Relaxed surfaces of LaNiN3 (C2/m)

Miller indices refer to the conventional cell with roughly a = 10.8 Å, b = 4.0 Å, c = 7.8 Å, beta = 105.0°. A slab's termination, or an adsorbate's site, needn't be the most stable one. Unless it was free, the lattice is the bulk crystal's, which may come from another functional.

A (100) slab (6 La, 18 N and 6 Ni atoms), relaxed in r2SCAN:
30
Lattice="3.9589 0 0 0 7.8214 0 0 0 29.8558" pbc="T T F"
N 0 7.381 7.96
Ni 0 1.217 8.071
N 0 6.236 8.082
N 0 2.898 8.643
La 1.979 4.148 8.776
N 1.979 7.7 10.76
La 0 1.921 10.871
N 1.979 3.261 11.054
N 1.979 6.606 11.132
Ni 1.979 5.028 11.67
Ni 1.979 2.704 13.039
N 1.979 1.111 13.542
N 1.979 4.468 13.688
N 1.979 0.003 13.871
La 0 5.787 13.941
La 1.979 3.47 15.914
N 0 1.432 15.985
N 0 4.788 16.168
N 0 0.324 16.314
Ni 0 6.552 16.817
Ni 0 4.229 18.186
N 0 2.65 18.724
N 0 5.995 18.801
La 1.979 7.336 18.985
N 0 1.557 19.096
La 0 5.109 21.079
N 1.979 6.358 21.213
Ni 1.979 0.218 21.785
N 1.979 3.02 21.774
N 1.979 1.876 21.895

A (001) slab (4 La, 12 N and 4 Ni atoms), relaxed in r2SCAN:
20
Lattice="3.9589 0 0 -1.9794 5.3527 0 0 0 31.4311" pbc="T T F"
N 0 2.726 8.175
N 0 3.42 9.085
La 0 1.046 10.56
Ni 0 4.076 10.648
N 1.979 0.38 11.732
N 0 2.825 12.14
Ni 0 4.607 13.243
La 1.979 2.225 13.346
N 0 4.66 14.914
N 0 1.768 15.366
N 0 4.744 16.065
N 0 1.852 16.517
La 1.979 4.287 18.085
Ni 0 1.904 18.188
N 0 3.686 19.291
N 0 0.779 19.699
Ni 0 2.435 20.783
La 1.979 0.113 20.872
N 0 3.092 22.346
N 0 3.786 23.256

A (40-1) slab (8 La, 24 N and 8 Ni atoms), relaxed in r2SCAN:
40
Lattice="3.9589 0 0 1.9794 15.1145 0 0 0 26.0732" pbc="T T F"
N 3.959 4.483 7.829
La 1.979 5.575 8.28
N 1.979 0.512 8.389
N 3.959 7.826 8.413
N 3.959 14.506 8.627
N 3.959 8.906 8.791
La 3.959 2.69 9.071
Ni 3.959 13.01 9.378
Ni 3.959 10.389 9.55
N 1.979 3.758 10.024
N 3.959 11.761 10.696
Ni 1.979 5.116 11.239
Ni 1.979 2.526 11.481
N 1.979 6.761 11.515
N 1.979 7.917 11.569
N 1.979 0.866 11.685
La 1.979 12.835 11.656
N 3.959 14.83 11.841
La 3.959 9.825 12.424
N 1.979 3.753 13.023
N 1.979 10.952 13.05
La 3.959 4.879 13.649
N 1.979 14.989 14.232
La 1.979 1.869 14.417
N 1.979 13.838 14.388
N 1.979 6.787 14.505
N 1.979 7.943 14.558
Ni 1.979 12.178 14.592
Ni 1.979 9.588 14.834
N 3.959 2.944 15.378
N 1.979 10.946 16.049
Ni 3.959 4.315 16.523
Ni 3.959 1.694 16.695
La 3.959 12.014 17.002
N 3.959 5.798 17.282
N 3.959 0.198 17.446
N 3.959 6.879 17.66
N 1.979 14.192 17.684
La 1.979 9.129 17.793
N 3.959 10.222 18.244

A (20-1) slab (6 La, 18 N and 6 Ni atoms), relaxed in r2SCAN:
30
Lattice="3.9589 0 0 1.9794 8.2083 0 0 0 29.8731" pbc="T T F"
N 3.959 8.151 8.115
Ni 3.959 6.488 8.226
N 1.979 1.059 8.402
N 3.959 4.922 9.106
La 3.959 2.773 9.853
La 1.979 5.75 10.272
N 1.979 3.506 11.073
N 3.959 7.375 11.269
N 1.979 0.264 11.63
Ni 1.979 1.841 12.144
Ni 1.979 4.338 12.81
N 1.979 5.915 13.354
N 1.979 7.02 13.691
N 1.979 2.645 13.901
La 1.979 0.475 14.853
La 3.959 3.487 15.02
N 3.959 1.318 15.972
N 1.979 5.15 16.182
N 1.979 6.256 16.52
Ni 1.979 7.832 17.063
Ni 3.959 2.122 17.729
N 3.959 3.698 18.243
N 3.959 4.796 18.604
N 3.959 0.456 18.8
La 1.979 6.421 19.601
La 1.979 1.189 20.02
N 3.959 7.249 20.768
N 3.959 2.903 21.471
Ni 3.959 5.682 21.647
N 3.959 4.02 21.758
